Relaxed surfaces of Ba4ZnO (Cmcm)

Miller indices refer to the conventional cell with roughly a = 10.6 Å, b = 9.5 Å, c = 10.9 Å. A slab's termination, or an adsorbate's site, needn't be the most stable one. Unless it was free, the lattice is the bulk crystal's, which may come from another functional.

A (110) slab (32 Ba, 8 O and 8 Zn atoms), relaxed in r2SCAN:
48
Lattice="12.9819 0 0 5.5779 11.9102 0 0 0 27.7635" pbc="T T F"
Ba 7.705 3.154 8.363
Ba 12.403 5.917 8.356
Ba 16.985 9.109 8.363
Ba 8.701 11.872 8.356
Ba 3.929 5.127 9.025
Ba 13.208 11.082 9.025
Ba 11.274 1.521 9.164
Ba 7.572 7.476 9.164
O 8.795 1.346 9.377
O 5.093 7.301 9.377
Zn 1.514 2.706 9.84
Zn 10.794 8.661 9.84
Zn 6.814 4.524 11.396
Zn 16.094 10.479 11.396
Ba 4.31 2.096 11.979
Ba 13.59 8.051 11.979
Ba 8.674 1.388 12.135
Ba 10.032 5.806 12.133
Ba 4.972 7.343 12.135
Ba 6.33 11.762 12.133
Ba 13.697 4.18 12.83
Ba 9.995 10.135 12.83
O 3.008 0.238 13.071
O 12.288 6.193 13.071
O 8.533 1.827 14.692
O 4.831 7.782 14.692
Ba 7.124 3.84 14.934
Ba 16.404 9.795 14.934
Ba 2.868 0.677 15.629
Ba 10.79 2.213 15.631
Ba 12.147 6.632 15.629
Ba 7.088 8.169 15.631
Ba 3.529 5.924 15.784
Ba 12.809 11.88 15.784
Zn 14.008 3.496 16.367
Zn 10.306 9.451 16.367
Zn 6.325 5.314 17.924
Zn 15.605 11.269 17.924
O 2.747 0.719 18.387
O 12.027 6.674 18.387
Ba 0.268 0.544 18.6
Ba 9.547 6.499 18.6
Ba 3.911 2.893 18.739
Ba 13.191 8.848 18.739
Ba 8.419 2.103 19.408
Ba 13.117 4.866 19.4
Ba 4.717 8.058 19.408
Ba 9.415 10.821 19.4

A (310) slab (64 Ba, 16 O and 16 Zn atoms), relaxed in r2SCAN with the first 44 atoms held:
96
Lattice="14.9123 0 0 -0.3454 22.0499 0 0 0 27.9746" pbc="T T F"
Ba 0.514 6.133 11.619
Ba 0.458 10.437 11.617
Ba 0.341 17.158 11.619
Ba 0.285 21.462 11.617
Zn 1.43 2.786 11.924
Zn 1.257 13.811 11.924
Ba 7.213 8.263 12.058
Ba 7.04 19.288 12.058
Ba 7.716 2.849 12.201
Ba 7.543 13.874 12.201
Ba 12.047 8.19 12.499
Ba 11.874 19.215 12.499
Ba 12.55 2.776 12.642
Ba 12.378 13.801 12.642
Zn 3.421 8.253 12.776
Zn 3.248 19.278 12.776
Ba 4.393 0.602 13.083
Ba 4.337 4.906 13.08
Ba 4.22 11.627 13.083
Ba 4.164 15.931 13.08
O 5.596 2.754 13.525
O 5.423 13.779 13.525
O 7.967 8.289 14.45
O 7.794 19.314 14.45
Ba 9.226 6.137 14.894
Ba 9.17 10.441 14.892
Ba 9.053 17.162 14.894
Ba 8.997 21.465 14.892
Zn 10.142 2.79 15.199
Zn 9.969 13.815 15.199
Ba 1.012 8.266 15.333
Ba 0.84 19.291 15.333
Ba 1.516 2.853 15.475
Ba 1.343 13.878 15.475
Ba 5.847 8.193 15.774
Ba 5.674 19.218 15.774
Ba 6.35 2.78 15.917
Ba 6.177 13.805 15.917
Zn 12.133 8.256 16.051
Zn 11.96 19.281 16.051
Ba 13.105 0.606 16.357
Ba 13.049 4.909 16.355
Ba 12.932 11.63 16.357
Ba 12.876 15.934 16.355
Ba 7.018 6.235 8.342
Ba 6.951 10.314 8.315
Ba 6.846 17.26 8.342
Ba 6.778 21.339 8.315
Ba 13.379 8.282 8.739
Ba 13.207 19.307 8.739
Ba 14.127 2.764 8.94
O 5.862 8.263 8.888
Ba 13.954 13.789 8.94
O 5.689 19.287 8.888
Zn 7.543 2.745 9.01
Zn 7.37 13.77 9.01
Ba 3.932 2.742 9.361
Ba 3.558 8.245 9.405
Ba 3.759 13.767 9.361
Ba 3.386 19.27 9.405
Ba 10.632 4.806 9.737
Zn 9.877 8.23 9.714
Ba 10.46 15.831 9.737
Zn 9.705 19.255 9.714
Ba 10.672 0.626 9.865
Ba 10.499 11.651 9.865
O 12.031 2.738 10.174
O 11.858 13.763 10.174
O 14.126 8.273 11.053
O 13.953 19.298 11.053
O 14.349 2.77 16.922
O 14.177 13.794 16.922
O 1.532 8.305 17.801
O 1.359 19.33 17.801
Ba 2.891 10.417 18.11
Ba 2.718 21.442 18.11
Ba 2.93 6.237 18.238
Ba 2.758 17.262 18.238
Zn 3.685 2.812 18.261
Zn 3.513 13.837 18.261
Ba 10.004 2.797 18.569
Ba 9.631 8.301 18.614
Ba 9.832 13.822 18.569
Ba 9.458 19.326 18.614
Zn 6.02 8.297 18.965
Ba 14.348 8.279 19.034
Zn 5.847 19.322 18.965
Ba 14.175 19.303 19.034
O 7.701 2.78 19.086
O 7.528 13.805 19.086
Ba 0.183 2.761 19.235
Ba 0.011 13.786 19.235
Ba 6.544 4.808 19.633
Ba 6.372 15.833 19.633
Ba 6.612 0.729 19.659
Ba 6.439 11.754 19.659

A (310) slab (64 Ba, 16 O and 16 Zn atoms, net moment 1.5 μB), relaxed in r2SCAN with the first 44 atoms held:
96
Lattice="14.9123 0 0 -0.3454 22.0499 0 0 0 27.9746" pbc="T T F"
Ba 0.514 6.133 11.619
Ba 0.458 10.437 11.617
Ba 0.341 17.158 11.619
Ba 0.285 21.462 11.617
Zn 1.43 2.786 11.924
Zn 1.257 13.811 11.924
Ba 7.213 8.263 12.058
Ba 7.04 19.288 12.058
Ba 7.716 2.849 12.201
Ba 7.543 13.874 12.201
Ba 12.047 8.19 12.499
Ba 11.874 19.215 12.499
Ba 12.55 2.776 12.642
Ba 12.378 13.801 12.642
Zn 3.421 8.253 12.776
Zn 3.248 19.278 12.776
Ba 4.393 0.602 13.083
Ba 4.337 4.906 13.08
Ba 4.22 11.627 13.083
Ba 4.164 15.931 13.08
O 5.596 2.754 13.525
O 5.423 13.779 13.525
O 7.967 8.289 14.45
O 7.794 19.314 14.45
Ba 9.226 6.137 14.894
Ba 9.17 10.441 14.892
Ba 9.053 17.162 14.894
Ba 8.997 21.465 14.892
Zn 10.142 2.79 15.199
Zn 9.969 13.815 15.199
Ba 1.012 8.266 15.333
Ba 0.84 19.291 15.333
Ba 1.516 2.853 15.475
Ba 1.343 13.878 15.475
Ba 5.847 8.193 15.774
Ba 5.674 19.218 15.774
Ba 6.35 2.78 15.917
Ba 6.177 13.805 15.917
Zn 12.133 8.256 16.051
Zn 11.96 19.281 16.051
Ba 13.105 0.606 16.357
Ba 13.049 4.909 16.355
Ba 12.932 11.63 16.357
Ba 12.876 15.934 16.355
Ba 6.804 21.271 8.28
Ba 6.975 6.142 8.442
Ba 7.038 10.235 8.357
Ba 6.78 17.172 8.432
Ba 13.39 8.255 8.734
Ba 13.213 19.295 8.747
Ba 13.996 13.798 8.944
O 5.675 19.259 8.885
Zn 7.548 2.689 8.961
Ba 14.161 2.735 8.956
O 5.893 8.226 8.975
Zn 7.367 13.719 8.979
Ba 3.895 2.631 9.331
Ba 3.725 13.639 9.343
Ba 3.562 8.3 9.397
Ba 3.36 19.315 9.388
Ba 10.704 4.826 9.734
Zn 9.834 8.235 9.678
Ba 10.492 15.844 9.744
Zn 9.653 19.239 9.68
Ba 10.543 11.669 9.841
Ba 10.669 0.63 9.881
O 12.04 2.72 10.167
O 11.885 13.767 10.17
O 14.121 8.272 11.047
O 13.953 19.285 11.07
O 14.354 2.771 16.928
O 14.176 13.807 16.905
O 1.523 8.322 17.807
O 1.332 19.326 17.804
Ba 2.893 10.413 18.093
Ba 2.674 21.424 18.133
Ba 2.859 6.217 18.24
Ba 2.725 17.249 18.231
Zn 3.728 2.808 18.297
Zn 3.564 13.854 18.295
Ba 10 2.742 18.578
Ba 9.668 8.412 18.644
Ba 9.858 13.778 18.586
Ba 9.493 19.453 18.632
O 7.67 2.816 18.999
Ba 14.314 8.308 19.019
Zn 6.015 8.353 19.013
Ba 14.134 19.295 19.03
Zn 5.85 19.374 18.995
O 7.542 13.833 19.09
Ba 0.172 2.788 19.241
Ba 0.004 13.798 19.228
Ba 6.588 4.901 19.532
Ba 6.437 15.92 19.542
Ba 6.525 0.808 19.618
Ba 6.413 11.822 19.695

A (010) slab (48 Ba, 12 O and 12 Zn atoms), relaxed in r2SCAN with the first 32 atoms held:
72
Lattice="15.1723 0 0 0.7548 15.2527 0 0 0 30.2278" pbc="T T F"
Ba 7.173 4.146 12.553
Ba 4.399 6.973 12.58
Ba 15.136 11.773 12.553
Ba 12.363 14.599 12.58
Ba 3.267 0.387 12.995
Ba 0.493 3.214 13.022
Ba 11.23 8.014 12.995
Ba 8.457 10.84 13.022
Zn 9.377 1.771 13.909
Zn 2.168 9.398 13.909
O 5.817 5.582 14.1
O 13.781 13.208 14.1
Ba 11.813 4.087 14.815
Ba 14.925 7.059 14.825
Ba 4.604 11.713 14.815
Ba 7.717 14.686 14.825
Ba 4.259 4.07 15.403
Ba 7.372 7.042 15.413
Ba 12.223 11.696 15.403
Ba 15.335 14.669 15.413
O 13.367 5.547 16.128
O 6.158 13.174 16.128
Zn 1.844 1.732 16.319
Zn 9.808 9.358 16.319
Ba 10.728 0.289 17.206
Ba 7.954 3.116 17.233
Ba 3.519 7.915 17.206
Ba 0.745 10.742 17.233
Ba 14.785 4.156 17.648
Ba 7.576 11.783 17.648
Ba 12.012 6.983 17.675
Ba 4.803 14.609 17.675
Ba 10.912 0.22 7.997
Ba 7.919 3.354 8.007
Ba 3.704 7.846 7.997
Ba 0.71 10.98 8.007
O 9.424 1.793 9.222
O 2.215 9.419 9.222
Zn 5.811 5.589 9.744
Zn 13.774 13.215 9.744
Ba 3.331 3.274 10.019
Ba 11.295 10.9 10.019
Ba 0.312 0.308 10.056
Ba 8.276 7.935 10.056
Ba 7.794 0.259 10.67
Ba 11.06 3.296 10.652
Ba 0.585 7.886 10.67
Ba 3.851 10.922 10.652
O 1.835 1.787 11.355
O 9.798 9.413 11.355
Zn 13.39 5.588 12.059
Zn 6.181 13.214 12.059
Zn 5.795 5.542 18.169
Zn 13.758 13.168 18.169
O 9.386 1.716 18.873
O 2.178 9.342 18.873
Ba 0.161 0.207 19.576
Ba 3.427 3.244 19.558
Ba 8.125 7.833 19.576
Ba 11.39 10.87 19.558
Ba 7.89 0.229 20.209
Ba 10.908 3.195 20.172
Ba 0.681 7.856 20.209
Ba 3.7 10.821 20.172
Zn 13.374 5.541 20.484
Zn 6.165 13.167 20.484
O 1.797 1.71 21.006
O 9.761 9.337 21.006
Ba 3.302 0.149 22.221
Ba 0.309 3.283 22.231
Ba 11.266 7.775 22.221
Ba 8.272 10.91 22.231
